Relaxed structures from a DFT study of these cases:
- a top Fe atom (originally bonded to 5 O) carrying 2 acac (the surface has 2 H on its O atoms) on bare α-Fe2O3(01-12)
- a top Fe atom (originally bonded to 5 O) carrying 1 acac (the surface has 1 H on its O atoms) on bare α-Fe2O3(01-12)
- the reaction Fe(acac)* + Hacac(g) → Fe(acac)2* + H* (on O) at a top Fe atom (originally bonded to 5 O) on bare α-Fe2O3(01-12)

They can include metastable forms and reference structures, such as a clean host or a free molecule. Learned potentials proposed many of the starting structures, and made any amorphous part.

A slab (C10Fe60H16O94), relaxed in r2SCAN+rVV10 with the first 50 atoms held:
180
Lattice="11.3597 0 0 0.7456 11.8824 0 0 0 30" pbc="T T F"
O 6.756 0.322 6.004
O 8.846 2.264 6
O 2.361 2.699 6.004
O 4.451 4.641 6
O 9.326 5.075 6.004
O 11.416 7.017 6
O 4.932 7.452 6.004
O 7.021 9.393 6
O 11.896 9.828 6.004
O 2.627 11.77 6
Fe 8.543 0.451 6.428
Fe 1.007 1.45 6.427
Fe 4.148 2.827 6.428
Fe 7.972 3.827 6.427
Fe 11.113 5.204 6.428
Fe 3.577 6.203 6.427
Fe 6.718 7.58 6.428
Fe 10.542 8.58 6.427
Fe 2.323 9.957 6.428
Fe 6.147 10.956 6.427
O 10.634 0.677 7.007
O 4.448 0.952 7.003
O 6.24 3.054 7.007
O 11.413 3.328 7.003
O 1.845 5.43 7.007
O 7.018 5.705 7.003
O 8.81 7.807 7.007
O 2.623 8.081 7.003
O 4.415 10.183 7.007
O 9.588 10.458 7.003
Fe 2.974 0.043 7.816
Fe 6.285 1.32 7.816
Fe 9.939 2.419 7.816
Fe 1.891 3.697 7.816
Fe 5.544 4.796 7.816
Fe 8.855 6.073 7.816
Fe 1.149 7.172 7.816
Fe 4.461 8.45 7.816
Fe 8.114 9.549 7.816
Fe 11.426 10.826 7.816
O 8.187 1.076 8.26
O 1.725 1.498 8.261
O 3.792 3.453 8.26
O 8.69 3.874 8.261
O 10.757 5.829 8.26
O 4.295 6.251 8.261
O 6.363 8.206 8.26
O 11.26 8.627 8.261
O 1.968 10.582 8.26
O 6.865 11.004 8.261
O 5.61 1.513 9.607
O 10.477 1.962 9.61
O 1.21 3.894 9.608
O 6.079 4.335 9.604
O 8.181 6.271 9.61
O 1.671 6.713 9.608
O 3.773 8.648 9.606
O 8.651 9.085 9.613
O 10.744 11.014 9.605
O 4.256 11.463 9.611
Fe 8.852 0.619 9.981
Fe 1.005 1.789 9.992
Fe 4.454 3.004 9.979
Fe 7.962 4.181 9.985
Fe 11.417 5.399 9.982
Fe 3.547 6.579 9.979
Fe 7.023 7.772 9.987
Fe 10.53 8.964 9.985
Fe 2.636 10.152 9.988
Fe 6.139 11.305 9.989
O 3.7 4.809 10.74
O 5.467 6.928 10.746
O 6.267 9.547 10.732
O 1.142 0.045 10.765
O 2.908 2.161 10.754
O 8.1 2.424 10.764
O 9.873 4.545 10.754
O 10.668 7.196 10.756
O 1.079 9.31 10.766
O 8.052 11.664 10.759
Fe 3.084 0.4 11.539
Fe 6.539 1.569 11.517
Fe 10.042 2.786 11.491
Fe 2.134 3.97 11.485
Fe 5.622 5.171 11.481
Fe 9.108 6.367 11.509
Fe 1.197 7.558 11.536
Fe 4.727 8.721 11.531
Fe 8.202 9.892 11.535
Fe 11.703 11.065 11.57
O 4.963 0.249 11.899
O 9.804 0.708 11.862
O 0.547 2.636 11.906
O 5.401 3.084 11.871
O 7.5 5.02 11.875
O 0.997 5.467 11.891
O 3.087 7.403 11.882
O 7.967 7.837 11.909
O 10.079 9.802 11.948
O 3.587 10.223 11.909
O 2.797 3.524 13.219
O 4.871 5.47 13.207
O 9.771 5.83 13.24
O 11.814 7.874 13.248
O 7.423 10.133 13.225
O 2.384 0.706 13.284
O 7.174 1.109 13.288
O 9.258 3.04 13.26
O 5.374 8.266 13.255
O 1.013 10.731 13.287
Fe 9.093 0.95 13.586
Fe 4.675 3.312 13.619
Fe 8.077 4.601 13.643
Fe 3.622 6.923 13.649
Fe 1.158 2.136 13.688
Fe 11.68 5.661 13.676
Fe 2.889 10.502 13.692
Fe 6.352 11.567 13.664
Fe 7.358 8.178 13.76
Fe 10.498 9.361 13.806
O 6.573 3.737 14.437
O 10.959 1.343 14.497
O 4.832 1.582 14.46
O 0.392 3.933 14.495
O 2.153 6.031 14.479
O 7.358 6.319 14.505
O 9.167 8.284 14.473
O 2.928 8.713 14.481
O 4.795 10.791 14.531
O 9.956 11.202 14.577
Fe 10.064 3.117 15.039
Fe 5.617 5.559 15.019
Fe 1.19 7.915 15.033
Fe 4.888 8.885 15.03
Fe 6.719 1.975 15.057
Fe 2.458 4.161 15.054
Fe 9.422 6.481 15.077
Fe 3.181 0.75 15.244
Fe 12.029 11.356 15.177
O 2.194 2.336 15.479
O 4.257 4.284 15.467
O 9.149 4.64 15.53
O 11.211 6.642 15.519
O 4.665 7.057 15.481
O 11.69 9.478 15.481
O 2.482 11.422 15.54
O 8.559 1.765 15.568
O 6.687 8.85 15.644
O 7.281 11.777 15.588
H 7.184 9.657 15.833
H 6.591 11.82 16.283
Fe 9.181 11.754 16.28
O 4.406 0.721 17.069
O 9.032 9.964 17.081
O 11.087 11.809 17.067
C 4.704 1.858 17.53
C 6.019 2.439 17.552
H 5.991 3.51 17.725
H 10.093 7.314 17.734
H 2.638 2.359 17.801
H 8.342 3.716 17.763
C 7.256 1.856 17.926
H 8.375 7.759 17.932
C 9.752 9.384 17.936
H 2.208 11.554 17.929
O 7.511 0.615 17.955
H 3.759 3.743 17.955
C 11.508 11.113 18.089
C 3.615 2.682 18.153
H 9.305 2.311 18.298
C 9.39 7.969 18.266
C 8.338 2.807 18.367
C 10.882 9.973 18.548
C 1.423 11.598 18.692
H 0.567 0.766 18.973
H 3.679 2.53 19.237
H 9.498 7.762 19.331
H 8.162 3.083 19.411
H 11.359 9.426 19.351
H 1.719 11.013 19.56

A slab (C10Fe60H16O94), relaxed in r2SCAN+rVV10 with the first 50 atoms held:
180
Lattice="11.3597 0 0 0.7456 11.8824 0 0 0 30" pbc="T T F"
O 6.756 0.322 6.004
O 8.846 2.264 6
O 2.361 2.699 6.004
O 4.451 4.641 6
O 9.326 5.075 6.004
O 11.416 7.017 6
O 4.932 7.452 6.004
O 7.021 9.393 6
O 11.896 9.828 6.004
O 2.627 11.77 6
Fe 8.543 0.451 6.428
Fe 1.007 1.45 6.427
Fe 4.148 2.827 6.428
Fe 7.972 3.827 6.427
Fe 11.113 5.204 6.428
Fe 3.577 6.203 6.427
Fe 6.718 7.58 6.428
Fe 10.542 8.58 6.427
Fe 2.323 9.957 6.428
Fe 6.147 10.956 6.427
O 10.634 0.677 7.007
O 4.448 0.952 7.003
O 6.24 3.054 7.007
O 11.413 3.328 7.003
O 1.845 5.43 7.007
O 7.018 5.705 7.003
O 8.81 7.807 7.007
O 2.623 8.081 7.003
O 4.415 10.183 7.007
O 9.588 10.458 7.003
Fe 2.974 0.043 7.816
Fe 6.285 1.32 7.816
Fe 9.939 2.419 7.816
Fe 1.891 3.697 7.816
Fe 5.544 4.796 7.816
Fe 8.855 6.073 7.816
Fe 1.149 7.172 7.816
Fe 4.461 8.45 7.816
Fe 8.114 9.549 7.816
Fe 11.426 10.826 7.816
O 8.187 1.076 8.26
O 1.725 1.498 8.261
O 3.792 3.453 8.26
O 8.69 3.874 8.261
O 10.757 5.829 8.26
O 4.295 6.251 8.261
O 6.363 8.206 8.26
O 11.26 8.627 8.261
O 1.968 10.582 8.26
O 6.865 11.004 8.261
O 5.609 1.515 9.605
O 10.475 1.961 9.61
O 1.21 3.894 9.608
O 6.08 4.338 9.606
O 8.181 6.27 9.612
O 1.671 6.711 9.608
O 3.773 8.647 9.606
O 8.652 9.082 9.611
O 10.744 11.014 9.605
O 4.255 11.464 9.61
Fe 8.853 0.623 9.981
Fe 1.003 1.79 9.992
Fe 4.455 3.007 9.98
Fe 7.963 4.182 9.986
Fe 11.416 5.397 9.982
Fe 3.548 6.577 9.979
Fe 7.022 7.77 9.986
Fe 10.534 8.96 9.986
Fe 2.635 10.151 9.989
Fe 6.137 11.307 9.988
O 3.702 4.811 10.742
O 5.467 6.928 10.748
O 6.267 9.546 10.726
O 1.14 0.046 10.764
O 2.908 2.162 10.754
O 8.099 2.426 10.763
O 9.871 4.544 10.756
O 10.668 7.193 10.757
O 1.08 9.306 10.765
O 8.053 11.667 10.752
Fe 3.084 0.402 11.536
Fe 6.537 1.571 11.519
Fe 10.037 2.785 11.5
Fe 2.137 3.968 11.487
Fe 5.623 5.172 11.488
Fe 9.107 6.364 11.513
Fe 1.198 7.554 11.536
Fe 4.73 8.722 11.529
Fe 8.209 9.895 11.515
Fe 11.699 11.069 11.566
O 4.963 0.25 11.895
O 9.798 0.707 11.866
O 0.545 2.636 11.905
O 5.401 3.089 11.872
O 7.5 5.025 11.888
O 0.998 5.464 11.892
O 3.087 7.4 11.883
O 7.97 7.836 11.912
O 10.081 9.795 11.942
O 3.585 10.221 11.904
O 2.801 3.527 13.221
O 4.874 5.48 13.214
O 9.775 5.828 13.242
O 7.424 10.138 13.2
O 2.378 0.705 13.279
O 7.17 1.114 13.283
O 9.253 3.042 13.262
O 11.818 7.866 13.251
O 5.375 8.269 13.258
O 1.008 10.717 13.283
Fe 9.08 0.94 13.595
Fe 4.678 3.311 13.624
Fe 3.621 6.925 13.647
Fe 1.153 2.136 13.687
Fe 8.076 4.602 13.658
Fe 11.687 5.65 13.679
Fe 2.886 10.505 13.684
Fe 6.356 11.563 13.662
Fe 7.374 8.214 13.756
Fe 10.509 9.348 13.797
O 6.572 3.74 14.448
O 10.96 1.333 14.482
O 4.823 1.587 14.455
O 0.387 3.925 14.498
O 2.158 6.029 14.482
O 7.361 6.345 14.547
O 9.175 8.278 14.479
O 2.934 8.705 14.48
O 4.789 10.793 14.51
O 9.949 11.176 14.565
Fe 10.053 3.094 15.045
Fe 5.614 5.564 15.023
Fe 1.193 7.909 15.038
Fe 4.878 8.889 15.021
Fe 6.72 1.973 15.076
Fe 2.459 4.155 15.056
Fe 9.432 6.47 15.071
Fe 3.182 0.748 15.237
Fe 12.029 11.354 15.17
O 2.191 2.331 15.48
O 4.256 4.288 15.474
O 9.147 4.63 15.529
O 11.216 6.636 15.529
O 4.687 7.069 15.52
O 11.697 9.474 15.484
O 2.482 11.417 15.533
O 8.568 1.738 15.554
O 6.691 9.019 15.597
O 7.291 11.823 15.553
H 6.607 11.721 16.242
H 7.03 8.482 16.318
Fe 9.141 11.629 16.257
O 11.073 11.847 17.025
O 4.386 0.701 17.061
O 9.133 9.871 17.156
C 4.716 1.829 17.518
C 6.047 2.379 17.532
H 6.043 3.45 17.712
H 2.669 2.401 17.78
H 8.374 3.622 17.783
H 10.233 7.346 17.759
O 7.504 0.525 17.939
C 7.271 1.77 17.912
H 2.216 11.78 17.897
H 3.835 3.741 17.97
C 9.904 9.403 18.038
C 3.652 2.682 18.147
C 11.541 11.249 18.083
H 9.328 2.195 18.271
C 8.368 2.699 18.364
H 8.603 7.733 18.351
C 9.66 7.982 18.446
C 10.991 10.098 18.612
C 1.423 11.849 18.65
H 0.511 1.03 18.839
H 3.7 2.506 19.228
H 8.205 2.95 19.417
H 11.502 9.632 19.442
H 10.005 7.776 19.458
H 1.741 11.355 19.565

A slab (C10Fe60H16O94), relaxed in r2SCAN+rVV10 with the first 50 atoms held:
180
Lattice="11.3597 0 0 0.7456 11.8824 0 0 0 30" pbc="T T F"
O 6.756 0.322 6.004
O 8.846 2.264 6
O 2.361 2.699 6.004
O 4.451 4.641 6
O 9.326 5.075 6.004
O 11.416 7.017 6
O 4.932 7.452 6.004
O 7.021 9.393 6
O 11.896 9.828 6.004
O 2.627 11.77 6
Fe 8.543 0.451 6.428
Fe 1.007 1.45 6.427
Fe 4.148 2.827 6.428
Fe 7.972 3.827 6.427
Fe 11.113 5.204 6.428
Fe 3.577 6.203 6.427
Fe 6.718 7.58 6.428
Fe 10.542 8.58 6.427
Fe 2.323 9.957 6.428
Fe 6.147 10.956 6.427
O 10.634 0.677 7.007
O 4.448 0.952 7.003
O 6.24 3.054 7.007
O 11.413 3.328 7.003
O 1.845 5.43 7.007
O 7.018 5.705 7.003
O 8.81 7.807 7.007
O 2.623 8.081 7.003
O 4.415 10.183 7.007
O 9.588 10.458 7.003
Fe 2.974 0.043 7.816
Fe 6.285 1.32 7.816
Fe 9.939 2.419 7.816
Fe 1.891 3.697 7.816
Fe 5.544 4.796 7.816
Fe 8.855 6.073 7.816
Fe 1.149 7.172 7.816
Fe 4.461 8.45 7.816
Fe 8.114 9.549 7.816
Fe 11.426 10.826 7.816
O 8.187 1.076 8.26
O 1.725 1.498 8.261
O 3.792 3.453 8.26
O 8.69 3.874 8.261
O 10.757 5.829 8.26
O 4.295 6.251 8.261
O 6.363 8.206 8.26
O 11.26 8.627 8.261
O 1.968 10.582 8.26
O 6.865 11.004 8.261
O 5.607 1.513 9.607
O 10.47 1.959 9.61
O 1.213 3.896 9.604
O 6.074 4.334 9.606
O 8.176 6.262 9.602
O 1.678 6.714 9.611
O 3.778 8.647 9.607
O 8.652 9.088 9.612
O 10.74 11.014 9.608
O 4.257 11.466 9.609
Fe 8.851 0.626 9.984
Fe 1 1.794 9.99
Fe 4.459 3.007 9.979
Fe 7.952 4.172 9.983
Fe 11.431 5.396 9.978
Fe 3.557 6.591 9.983
Fe 7.023 7.765 9.977
Fe 10.537 8.958 9.989
Fe 2.633 10.143 9.99
Fe 6.138 11.31 9.989
O 2.906 2.169 10.748
O 9.871 4.538 10.749
O 3.705 4.821 10.742
O 10.673 7.189 10.75
O 6.274 9.546 10.738
O 1.136 0.047 10.753
O 8.087 2.421 10.769
O 5.471 6.936 10.765
O 1.076 9.304 10.764
O 8.049 11.672 10.762
Fe 3.087 0.405 11.513
Fe 6.527 1.572 11.55
Fe 10.023 2.775 11.5
Fe 2.151 3.977 11.492
Fe 5.617 5.168 11.497
Fe 9.132 6.321 11.49
Fe 1.206 7.556 11.547
Fe 8.21 9.914 11.511
Fe 4.744 8.721 11.564
Fe 11.693 11.076 11.569
O 4.962 0.253 11.904
O 9.789 0.711 11.877
O 0.534 2.653 11.89
O 5.389 3.088 11.883
O 7.498 5.014 11.883
O 1.003 5.47 11.895
O 3.101 7.416 11.909
O 7.983 7.806 11.855
O 3.585 10.219 11.889
O 10.071 9.795 11.951
O 2.345 0.752 13.223
O 2.806 3.54 13.225
O 4.885 5.495 13.218
O 9.766 5.834 13.233
O 11.797 7.87 13.246
O 7.427 10.086 13.232
O 7.139 1.09 13.317
O 9.245 3.036 13.263
O 5.414 8.304 13.317
O 1.026 10.725 13.264
Fe 9.029 0.943 13.61
Fe 7.362 8.129 13.603
Fe 1.097 2.193 13.673
Fe 4.693 3.307 13.652
Fe 8.057 4.567 13.657
Fe 11.678 5.661 13.68
Fe 3.642 6.935 13.681
Fe 2.887 10.47 13.666
Fe 6.396 11.559 13.676
Fe 10.45 9.366 13.828
O 6.562 3.703 14.435
O 4.771 10.832 14.429
O 10.957 1.346 14.491
O 4.808 1.572 14.524
O 0.37 3.935 14.498
O 2.156 6.044 14.494
O 7.345 6.357 14.521
O 9.088 8.295 14.485
O 2.937 8.704 14.507
O 9.975 11.189 14.571
Fe 3.107 0.782 15.036
Fe 5.623 5.558 15.04
Fe 1.176 7.904 15.023
Fe 10.031 3.094 15.061
Fe 2.46 4.16 15.068
Fe 9.403 6.481 15.056
Fe 4.85 8.94 15.125
Fe 12.029 11.361 15.138
Fe 6.646 1.954 15.255
O 2.189 2.337 15.482
O 4.248 4.308 15.459
O 9.116 4.638 15.512
O 11.187 6.643 15.512
O 4.744 7.096 15.524
O 11.686 9.469 15.452
O 2.494 11.418 15.488
O 8.57 1.726 15.554
O 7.323 11.737 15.633
H 6.784 11.036 16.105
Fe 9.18 11.739 16.327
O 6.071 9.573 16.397
H 6.651 8.968 16.869
H 7.227 5.101 16.996
O 9.056 9.866 17.047
O 11.161 11.73 17.024
O 6.288 2.493 17.068
H 5.562 4.874 17.63
C 6.623 4.709 17.829
H 10.14 7.214 17.756
H 2.326 11.221 17.799
C 6.907 3.236 17.895
C 9.798 9.3 17.89
H 8.426 7.655 17.952
C 11.602 10.994 18.005
O 7.953 0.49 18.161
C 9.443 7.889 18.266
C 10.956 9.867 18.47
C 1.563 11.408 18.563
H 0.823 0.602 18.746
H 6.925 5.24 18.731
C 7.804 2.753 18.85
C 8.212 1.417 18.984
H 9.549 7.718 19.338
H 11.447 9.3 19.25
H 1.815 10.866 19.473
H 8.171 3.458 19.582
H 9.908 0.526 19.934
C 8.982 1.028 20.217
H 8.392 0.297 20.775
H 9.202 1.877 20.86
